Relaxed structures from a DFT study of an N vacancy near the interface of Si3N4 on the polar faces of GaN

They can include metastable forms and reference structures, such as a clean host or a free molecule. Learned potentials proposed many of the starting structures, and made any amorphous part.

A periodic cell (Ga150H42N291Si100, net moment 1 μB), relaxed in HSE06:
583
Lattice="11.0371 11.4701 0 -11.9201 11.4701 0 -0.2932 -0.2245 23.9293" pbc="T T T"
H -4.252 10.31 0.018
H 7.207 10.327 0.043
N -1.753 12.692 0.432
N 9.741 12.698 0.477
N -0.424 18.099 0.526
N 0.026 6.606 0.569
N -2.294 4.399 0.688
N -2.742 15.868 0.665
N 2.173 8.854 0.831
N -0.933 9.629 0.782
N -7.164 11.054 0.795
N 4.328 11.117 0.811
N -4.932 13.428 0.823
N 6.567 13.441 0.825
N 3.402 14.216 0.842
N 0.316 15.039 0.822
N -5.786 16.452 0.761
N 5.701 16.461 0.761
N 1.723 20.322 0.848
N -1.379 21.102 0.804
N 0.763 3.543 0.873
N 3.057 5.762 0.887
N -3.169 7.356 0.927
N -6.213 8.069 0.906
N 5.267 8.083 0.889
N -10.228 11.886 0.884
N 1.255 11.908 0.852
N -8.089 14.151 0.874
N 2.611 17.253 0.878
N -3.615 18.824 0.932
N -4.06 10.397 1.004
N 7.423 10.407 1.025
Ga -3.184 13.961 1.238
Ga -2.246 10.965 1.305
Ga 9.239 10.97 1.335
Ga -0.037 13.152 1.347
Ga 8.313 13.968 1.267
Ga 0.413 1.661 1.4
Ga -0.528 4.86 1.433
Ga 4.754 6.261 1.411
Ga 1.785 7.023 1.366
Ga -1.342 7.835 1.354
Ga 0.847 10.185 1.38
Ga 2.939 12.398 1.449
Ga -6.233 14.637 1.41
Ga 5.262 14.654 1.408
Ga -0.977 16.344 1.401
Ga 4.311 17.726 1.42
Ga 1.329 18.496 1.363
Ga -1.788 19.309 1.357
Ga 0.398 21.64 1.415
Ga 2.584 4.068 1.48
Ga -3.625 5.563 1.461
Ga -7.563 9.316 1.516
Ga 3.922 9.349 1.483
Ga -5.388 11.732 1.456
Ga 6.11 11.755 1.484
Ga -8.538 12.338 1.482
Ga 2.132 15.564 1.468
Ga -4.073 17.027 1.452
Ga -4.478 8.61 1.558
Ga 7.003 8.617 1.561
N -2.675 2.504 3.284
N 1.691 7.088 3.348
N -1.374 7.844 3.312
N -2.262 10.936 3.286
N 9.222 10.937 3.313
N -0.09 13.217 3.324
N -3.125 13.976 3.259
N -0.959 16.306 3.324
N -1.816 19.316 3.318
N 0.358 1.732 3.368
N 2.569 3.994 3.419
N -0.513 4.825 3.351
N -3.602 5.548 3.382
N 4.817 6.317 3.38
N -7.573 9.354 3.43
N 3.912 9.369 3.402
N 0.814 10.126 3.352
N -5.39 11.66 3.406
N 6.1 11.673 3.424
N -8.445 12.404 3.427
N 3.036 12.429 3.399
N -6.27 14.729 3.37
N 5.217 14.736 3.369
N 2.123 15.477 3.407
N -4.045 17.018 3.372
N 4.371 17.784 3.39
N 1.243 18.558 3.353
N 0.37 21.586 3.385
N -4.478 8.609 3.463
N 7.004 8.614 3.464
Ga -4.909 13.463 3.95
Ga 0.802 3.504 4.011
Ga -2.269 4.267 3.993
Ga 3.025 5.803 3.971
Ga -0.054 6.598 4.011
Ga -3.13 7.333 4.017
Ga 5.23 8.085 4.048
Ga 2.123 8.863 4.005
Ga -0.951 9.648 3.962
Ga -4.024 10.423 4.003
Ga 7.46 10.426 4.016
Ga 4.344 11.164 4.046
Ga -10.238 11.912 4.01
Ga 1.24 11.928 3.965
Ga -1.833 12.707 3.975
Ga 9.649 12.704 4.012
Ga 6.575 13.475 3.968
Ga -8.019 14.196 4.032
Ga 3.461 14.215 4.021
Ga 0.355 14.985 3.988
Ga -2.711 15.736 3.974
Ga -5.817 16.497 4.013
Ga 5.662 16.502 4.025
Ga 2.578 17.28 3.984
Ga -0.499 18.069 4.018
Ga -3.571 18.802 4.015
Ga 1.675 20.324 4.037
Ga -1.393 21.113 3.993
Ga -6.249 8.077 4.066
Ga -7.133 11.147 4.07
N -2.268 4.274 5.943
N 3.019 5.8 5.934
N -0.96 9.647 5.918
N 1.242 11.936 5.937
N -1.835 12.695 5.936
N -4.916 13.453 5.923
N 6.567 13.464 5.938
N 0.362 14.991 5.942
N -2.709 15.746 5.926
N -1.389 1.222 5.974
N 0.805 3.507 5.963
N -5.366 5.036 5.966
N -0.073 6.579 5.955
N -3.143 7.341 5.956
N -6.255 8.093 5.999
N 5.228 8.095 5.981
N 2.128 8.876 5.951
N -4.031 10.41 5.953
N 7.457 10.415 5.964
N -7.139 11.153 6.01
N 4.345 11.166 5.986
N -10.237 11.923 5.98
N -8.021 14.206 5.98
N 3.46 14.225 5.969
N -5.805 16.499 5.954
N 2.575 17.281 5.95
N -0.514 18.055 5.965
N -3.578 18.813 5.954
N 1.683 20.342 5.985
N -1.397 21.117 5.952
Ga 0.376 1.73 6.639
Ga -2.716 2.493 6.6
Ga 2.575 4.019 6.593
Ga -0.503 4.786 6.593
Ga -3.598 5.552 6.571
Ga 4.781 6.296 6.578
Ga 1.708 7.081 6.567
Ga -1.382 7.877 6.584
Ga -4.478 8.623 6.578
Ga 7.006 8.626 6.569
Ga -7.589 9.366 6.622
Ga 3.895 9.376 6.585
Ga -10.676 10.148 6.637
Ga 0.801 10.157 6.582
Ga -2.271 10.915 6.591
Ga 9.214 10.911 6.63
Ga -5.364 11.676 6.597
Ga 6.121 11.683 6.593
Ga -8.477 12.431 6.631
Ga 3.004 12.445 6.592
Ga -0.071 13.211 6.595
Ga -3.163 13.964 6.573
Ga -6.249 14.709 6.584
Ga 5.23 14.718 6.594
Ga 2.129 15.499 6.594
Ga -0.947 16.263 6.589
Ga -4.039 17.024 6.559
Ga 4.337 17.768 6.606
Ga 1.262 18.554 6.604
Ga -1.824 19.347 6.61
N 2.574 4.014 8.549
N -0.492 4.788 8.543
N -3.603 5.563 8.508
N 4.782 6.282 8.52
N 1.708 7.082 8.504
N -1.382 7.902 8.529
N -4.488 8.625 8.522
N 7 8.633 8.509
N 3.895 9.366 8.52
N 0.8 10.159 8.544
N -2.281 10.917 8.547
N 3.006 12.452 8.54
N -3.17 13.971 8.525
N -6.258 14.702 8.535
N 5.224 14.71 8.545
N -0.939 16.271 8.542
N -4.046 17.04 8.496
N 1.262 18.559 8.546
N 0.382 1.73 8.611
N -2.72 2.498 8.553
N -6.698 6.287 8.555
N -7.594 9.354 8.562
N -10.672 10.147 8.608
N 9.21 10.912 8.593
N -5.381 11.663 8.558
N 6.113 11.671 8.553
N -8.481 12.433 8.585
N -0.069 13.217 8.56
N 2.127 15.497 8.553
N -1.823 19.377 8.561
Ga -2.276 4.3 9.14
Ga -0.065 6.602 9.113
Ga -3.15 7.353 9.121
Ga -6.25 8.081 9.146
Ga 5.237 8.077 9.093
Ga 2.123 8.865 9.145
Ga 4.32 11.159 9.138
Ga -2.724 15.772 9.123
Ga -5.799 16.484 9.137
Ga -3.597 18.827 9.13
Ga -1.395 1.23 9.22
Ga 0.835 3.518 9.246
Ga -5.354 5.018 9.165
Ga 3.007 5.797 9.171
Ga -9.353 8.858 9.232
Ga -0.951 9.681 9.236
Ga -4.044 10.398 9.182
Ga 7.437 10.398 9.198
Ga -7.166 11.14 9.184
Ga 1.257 11.934 9.209
Ga -1.84 12.702 9.171
Ga -4.931 13.446 9.178
Ga 6.55 13.453 9.193
Ga -8.028 14.219 9.214
Ga 3.45 14.229 9.206
Ga 0.381 14.994 9.229
Ga 2.561 17.275 9.207
Ga -0.511 18.078 9.154
Ga -10.222 11.914 9.294
Ga -1.382 21.147 9.304
N -0.075 6.639 11.031
N -3.139 7.372 11.037
N 5.244 8.033 11.016
N -2.734 15.808 11.047
N -3.603 18.848 11.049
N -2.277 4.337 11.066
N -5.339 4.982 11.118
N 2.994 5.804 11.115
N -6.236 8.043 11.083
N 2.128 8.849 11.086
N -7.206 11.089 11.121
N 4.283 11.118 11.069
N -1.86 12.715 11.112
N -4.926 13.425 11.145
N -5.79 16.445 11.085
N -0.532 18.117 11.077
N -1.418 1.245 11.167
N 0.841 3.541 11.241
N -9.343 8.832 11.189
N -4.06 10.392 11.153
N 7.417 10.389 11.175
N 1.263 11.937 11.158
N 6.55 13.437 11.163
N -8.026 14.226 11.169
N 3.447 14.238 11.161
N 0.373 15.014 11.227
N 2.547 17.284 11.156
N -0.957 9.743 11.25
N -10.214 11.902 11.272
N -1.378 21.207 11.343
Ga -0.51 4.874 11.649
Ga 3.928 9.296 11.601
Ga -2.711 2.568 11.726
Ga -3.605 5.618 11.727
Ga -6.689 6.248 11.708
Ga 4.786 6.248 11.663
Ga 1.666 7.071 11.732
Ga -1.39 7.903 11.717
Ga -4.482 8.582 11.705
Ga 6.963 8.579 11.716
Ga -5.451 11.626 11.718
Ga 6.027 11.636 11.72
Ga -3.146 14.029 11.688
Ga -6.252 14.678 11.748
Ga -0.978 16.343 11.655
Ga -4.068 17.083 11.706
Ga -7.555 9.276 11.752
Ga 0.886 10.157 11.841
Ga -2.359 11.004 11.837
Ga 3.023 12.433 11.826
Ga -0.09 13.19 11.809
Ga 5.215 14.684 11.775
Ga 1.204 18.528 11.832
Ga -1.87 19.371 11.77
Ga 0.358 1.731 11.871
Ga 2.622 4.063 11.937
Ga 9.119 10.997 11.884
Ga -8.439 12.434 11.873
Ga 2.151 15.527 11.917
Ga -10.553 10.112 12.016
H 0.247 1.618 13.424
H -8.206 12.59 13.448
H 3.216 12.554 13.403
H -0.184 12.958 13.355
N -2.947 14.397 13.541
N -2.556 2.953 13.584
N -0.648 5.218 13.58
N -3.369 5.768 13.641
N -6.456 6.081 13.601
N 4.992 6.085 13.552
N -1.472 7.827 13.62
N -4.489 8.264 13.596
N 6.889 8.254 13.616
N 4.05 8.75 13.552
N -5.796 11.498 13.558
N 5.67 11.5 13.558
N -1.161 16.679 13.588
N -3.891 17.199 13.624
N 1.411 7.227 13.661
N -7.426 8.655 13.742
N 1.467 9.979 13.706
N -2.032 19.282 13.674
N 3.04 4.261 13.81
N 2.49 15.755 13.797
N 0.886 18.633 13.756
H 4.33 9.669 13.933
N -2.876 11.457 13.921
N -6.283 14.583 13.863
N 5.127 14.583 13.899
H 0.034 4.572 14.007
N -9.883 9.842 13.957
N 8.578 11.445 13.981
H -0.488 16.023 14.012
Si -2.291 4.576 14.097
Si -3.062 7.41 14.149
H -7.224 9.588 14.128
H -5.305 14.824 14.057
H 6.098 14.852 14.098
Si -2.789 16.025 14.073
Si -0.185 6.87 14.247
Si -5.978 7.591 14.193
Si 5.372 7.602 14.169
Si 2.354 8.565 14.181
Si -3.634 18.84 14.18
Si -7.265 16.08 14.337
Si -0.738 18.319 14.281
Si 4.091 16.112 14.36
H 0.693 2.801 14.53
H -2.144 10.955 14.474
H 9.339 10.957 14.51
H -0.002 14.114 14.456
Si 1.921 19.812 14.481
Si -4.495 11.173 14.614
Si -6.248 12.824 14.608
Si 5.197 12.804 14.614
Si 6.941 11.131 14.652
Si -3.045 13.169 14.714
Si 8.429 13.175 14.746
Si 0.825 10.606 15.107
N 0.091 14.869 15.137
N 0.699 3.562 15.212
Si 2.314 4.121 15.342
Si -10.521 10.647 15.255
N -4.614 12.835 15.3
N 6.845 12.798 15.337
Si 1.708 15.387 15.266
N 1.074 12.238 15.547
N -10.315 12.325 15.527
N -1.197 22.183 15.634
N -0.831 10.637 15.658
N -2.742 15.753 15.735
N -2.181 4.371 15.767
N -1.269 1.913 15.864
N 5.282 7.537 15.9
N -5.771 7.639 15.903
N -2.978 7.841 15.857
N 6.418 10.063 15.882
N -4.877 10.166 15.915
N 4.19 11.922 15.896
N -7.222 12.011 15.913
N -1.801 13.28 15.933
N 2.886 14.21 15.851
N -3.683 19.212 15.902
N -0.284 6.82 16.008
N -8.53 14.364 15.98
N -0.944 18.247 16.02
N 4.212 16.312 16.084
N -7.028 16.367 16.085
Si -0.744 3.54 16.171
N -8.675 8.029 16.161
Si -1.316 14.914 16.166
Si -0.028 0.851 16.273
N 2.286 5.601 16.341
Si -0.537 12.231 16.315
Si 2.57 12.641 16.289
Si -8.833 12.759 16.304
H -2.329 5.173 16.363
Si -4.418 8.577 16.429
H -2.935 16.521 16.363
N 1.454 16.735 16.399
Si 6.724 8.445 16.46
Si 2.766 8.925 16.473
Si 4.041 6.335 16.626
N 1.308 9.762 16.604
Si -1.615 7.563 16.881
Si -7.097 7.929 16.883
N -10.2 10.008 16.878
Si 5.194 10.826 16.914
Si -6.191 10.876 16.901
Si -2.267 19.026 16.894
H 5.954 13.538 17.017
Si 4.053 14.824 16.974
H -5.576 13.634 17.127
Si -7.427 15.008 17.114
Si -0.014 17.232 17.142
Si 0.734 5.873 17.155
Si -0.252 10.105 17.228
Si 2.954 16.878 17.198
Si -0.823 21.664 17.246
N -7.235 9.588 17.481
N 4.045 9.582 17.512
N -0.246 4.272 17.607
Si -8.967 9.159 17.581
N -0.888 15.688 17.603
N 5.238 13.85 17.679
H -4.628 6.077 17.812
N -6.291 13.9 17.805
N -1.108 8.879 17.922
N 2.199 12.812 17.948
H -5.183 17.48 17.903
N -1.689 20.389 17.865
N -0.097 0.321 17.977
N -0.483 11.694 18
N -9.283 12.811 17.952
N -2.028 6.414 18.069
N -4.375 8.766 18.14
N 7.008 8.796 18.143
N 6.357 11.573 18.128
N -2.609 17.889 18.121
N 3.601 18.177 18.087
N -5.069 11.584 18.165
N 3.026 15.482 18.197
N 4.09 6.699 18.328
H -9.904 12.081 18.27
N 3.444 4.03 18.384
H 1.778 12.027 18.422
N 0.672 6.775 18.646
H -3.105 13.53 18.58
N 0.101 18.225 18.575
Si -3.509 5.995 18.766
Si 3.817 8.378 18.812
Si 7.394 10.402 18.826
H 8.294 13.657 18.835
Si -4.081 10.354 18.871
Si 2.223 14.203 18.947
Si -4.07 17.444 18.862
Si -1.364 3.917 18.988
Si -9.242 14.125 19.027
Si -1.873 15.337 19.043
N -1.758 2.238 19.064
Si 5.489 12.806 19.106
N -2.224 13.632 19.076
Si -6.027 12.698 19.154
N -3.106 4.423 19.298
N -9.363 8.817 19.311
Si -1.062 0.704 19.388
Si 3.926 5.314 19.411
Si -0.862 6.499 19.354
N 9.013 10.715 19.412
Si -1.492 12.11 19.401
N -3.597 15.862 19.36
Si -1.405 17.976 19.372
N -2.452 10.64 19.473
N 2.299 8.656 19.636
Si -1.297 9.269 19.617
Si -1.837 20.767 19.576
Si -4.948 8.115 19.702
Si 6.519 8.248 19.727
Si 3.826 17.757 19.8
N -6.95 11.339 19.944
N 0.824 14.486 19.949
Si 1.128 18.718 19.906
N 1.263 2.924 20.004
N 4.594 11.531 19.973
N -0.561 4.963 20.083
Si 1.63 7.123 20.099
N 4.878 8.446 20.107
N -1.02 16.439 20.065
N -3.944 6.852 20.224
N -6.562 7.919 20.245
N -8.112 13.662 20.21
N 3.33 13.819 20.175
N -6.518 16.117 20.167
N 4.986 16.405 20.157
N 2.099 17.327 20.241
N 2.451 5.606 20.329
N -1.533 7.751 20.313
N -4.809 9.741 20.309
N 6.801 9.875 20.349
N 5.958 13.997 20.32
N -4.53 18.37 20.292
N -2.089 19.254 20.288
Si -4.357 4.089 20.41
N -5.453 13.766 20.446
Si -4.828 15.387 20.43
N -9.797 11.725 20.53
N 1.744 11.77 20.529
N -0.483 21.325 20.524
N 0.068 9.84 20.575
Si -9.772 10.009 20.558
Si 0.657 16.117 20.596
Si 1.045 4.535 20.651
Si 1.823 10.025 20.667
Si -6.679 9.707 20.789
Si -8.161 12.081 20.839
Si 3.352 12.252 20.849
Si 4.455 14.874 20.752
Si 4.948 10.024 20.851
Si -6.954 14.601 20.888
Si 1.13 1.531 21.097
H -0.295 10.665 21.067
N -0.898 12.372 21.132
Si 0.713 13.056 21.052
H -0.842 22.132 21.051
N -0.487 0.894 21.154
Si -2.752 7.355 21.455
N 0.209 18.823 21.515
Si -3.26 18.859 21.477
H -0.346 19.676 21.454
N 0.714 7.289 21.646
H 0.214 8.175 21.564
N -8.329 9.856 21.655
N 3.252 10.024 21.744
Si -4.193 10.061 21.911
Si 7.371 10.154 21.952
N -3.527 11.715 22.134
N -4.106 4.307 22.157
N 7.983 11.795 22.184
N -4.573 15.722 22.159
N -3.251 8.717 22.315
H -4.347 12.296 22.326
N 0.309 16.299 22.306
N -2.406 17.49 22.343
N 0.729 4.766 22.358
N -1.934 6.006 22.373
N 8.233 8.758 22.364
N -5.934 10.102 22.396
N 5.645 10.303 22.447
N 4.086 15.162 22.411
Si -1.633 1.256 22.53
H 5.439 6.052 22.507
N -7.855 12.337 22.509
N 3.691 12.49 22.511
Si -2.099 12.701 22.491
N 1.247 13.788 22.529
N -1.802 14.482 22.503
N -7.362 14.992 22.493
N 1.669 2.247 22.58
N -1.353 3.008 22.55
H -5.933 6.153 22.568
H 7.18 12.303 22.566
Si -0.636 17.7 22.628
Si -0.184 6.181 22.69
Si -2.507 4.379 22.84
Si -2.964 15.845 22.817
Si -6.139 16.153 22.942
Si 5.368 16.218 22.938
Si -7.41 10.767 22.975
Si 4.122 10.918 23.008
Si 2.999 13.936 23.049
Si -0.067 14.818 23.029
Si 0.373 3.302 23.088
Si -8.505 13.802 23.089
H 1.937 8.624 23.742
H -1.304 9.38 23.693
H -1.742 20.864 23.715
H -3.508 7.287 23.846
H -6.472 7.902 23.818
H 5.011 7.901 23.801
H 1.486 20.109 23.758
H -3.949 18.763 23.854
